Relaxed crystal structures

NiZr3S6 (R-3), relaxed in r2SCAN:
{"group": "R-3", "cell": {"a": 6.259, "c": 17.42}, "sites": [["Ni", "3a", 0, 0, 0], ["Zr", "3b", 0, 0, 0.5], ["Zr", "6c", 0, 0, 0.1741], ["S", "18f", 0.0055, 0.3244, 0.0801]]}

BaFeNiAs2 (I-4m2), no spin, relaxed in r2SCAN:
{"group": "I-4m2", "cell": {"a": 3.878, "c": 13.015}, "sites": [["Ba", "2a", 0, 0, 0], ["Fe", "2c", 0, 0.5, 0.25], ["Ni", "2d", 0, 0.5, 0.75], ["As", "4e", 0, 0, 0.3484]]}

Co2Ni3Zn5 (P4/mmm), relaxed in r2SCAN:
{"group": "P4/mmm", "cell": {"a": 2.68, "c": 16.449}, "sites": [["Ni", "1a", 0, 0, 0], ["Co", "2g", 0, 0, 0.2009], ["Ni", "2g", 0, 0, 0.4024], ["Zn", "2h", 0.5, 0.5, 0.0972], ["Zn", "2h", 0.5, 0.5, 0.3052], ["Zn", "1d", 0.5, 0.5, 0.5]]}

Co2Ni3Zn5 (Cmmm), relaxed in r2SCAN:
{"group": "Cmmm", "cell": {"a": 18.686, "b": 3.74, "c": 3.378}, "sites": [["Ni", "2a", 0, 0, 0], ["Ni", "4g", 0.1994, 0, 0], ["Co", "4g", 0.3997, 0, 0], ["Zn", "4h", 0.1001, 0, 0.5], ["Zn", "4h", 0.2986, 0, 0.5], ["Zn", "2c", 0.5, 0, 0.5]]}

Sc2Co4NiZn3 (R-3m), relaxed in r2SCAN:
{"group": "R-3m", "cell": {"a": 4.217, "c": 25.74}, "sites": [["Ni", "3a", 0, 0, 0], ["Sc", "6c", 0, 0, 0.1003], ["Co", "6c", 0, 0, 0.1997], ["Zn", "6c", 0, 0, 0.2977], ["Co", "6c", 0, 0, 0.3919], ["Zn", "3b", 0, 0, 0.5]]}

Co2Ni2PdZn5 (P4/mmm), relaxed in r2SCAN:
{"group": "P4/mmm", "cell": {"a": 2.795, "c": 15.765}, "sites": [["Pd", "1a", 0, 0, 0], ["Co", "2g", 0, 0, 0.2115], ["Ni", "2g", 0, 0, 0.4066], ["Zn", "2h", 0.5, 0.5, 0.11], ["Zn", "2h", 0.5, 0.5, 0.3124], ["Zn", "1d", 0.5, 0.5, 0.5]]}

Co2Ni3Zn5 (P4mm), relaxed in r2SCAN:
{"group": "P4mm", "cell": {"a": 2.674, "c": 16.566}, "sites": [["Co", "1a", 0, 0, 0], ["Co", "1b", 0.5, 0.5, 0.0887], ["Zn", "1a", 0, 0, 0.1929], ["Ni", "1b", 0.5, 0.5, 0.2899], ["Zn", "1a", 0, 0, 0.3872], ["Ni", "1b", 0.5, 0.5, 0.4848], ["Zn", "1a", 0, 0, 0.5816], ["Zn", "1b", 0.5, 0.5, 0.7016], ["Ni", "1a", 0, 0, 0.7987], ["Zn", "1b", 0.5, 0.5, 0.896]]}

Co2Ni3Zn5 (C2221), relaxed in r2SCAN:
{"group": "C222_1", "cell": {"a": 8.749, "b": 8.823, "c": 6.286}, "sites": [["Co", "8c", 0.1888, 0.1199, 0.0604], ["Ni", "4a", 0.4502, 0, 0], ["Ni", "8c", 0.1304, 0.308, 0.8133], ["Zn", "4b", 0, 0.9523, 0.25], ["Zn", "8c", 0.0848, 0.2191, 0.4306], ["Zn", "8c", 0.1945, 0.4159, 0.1747]]}
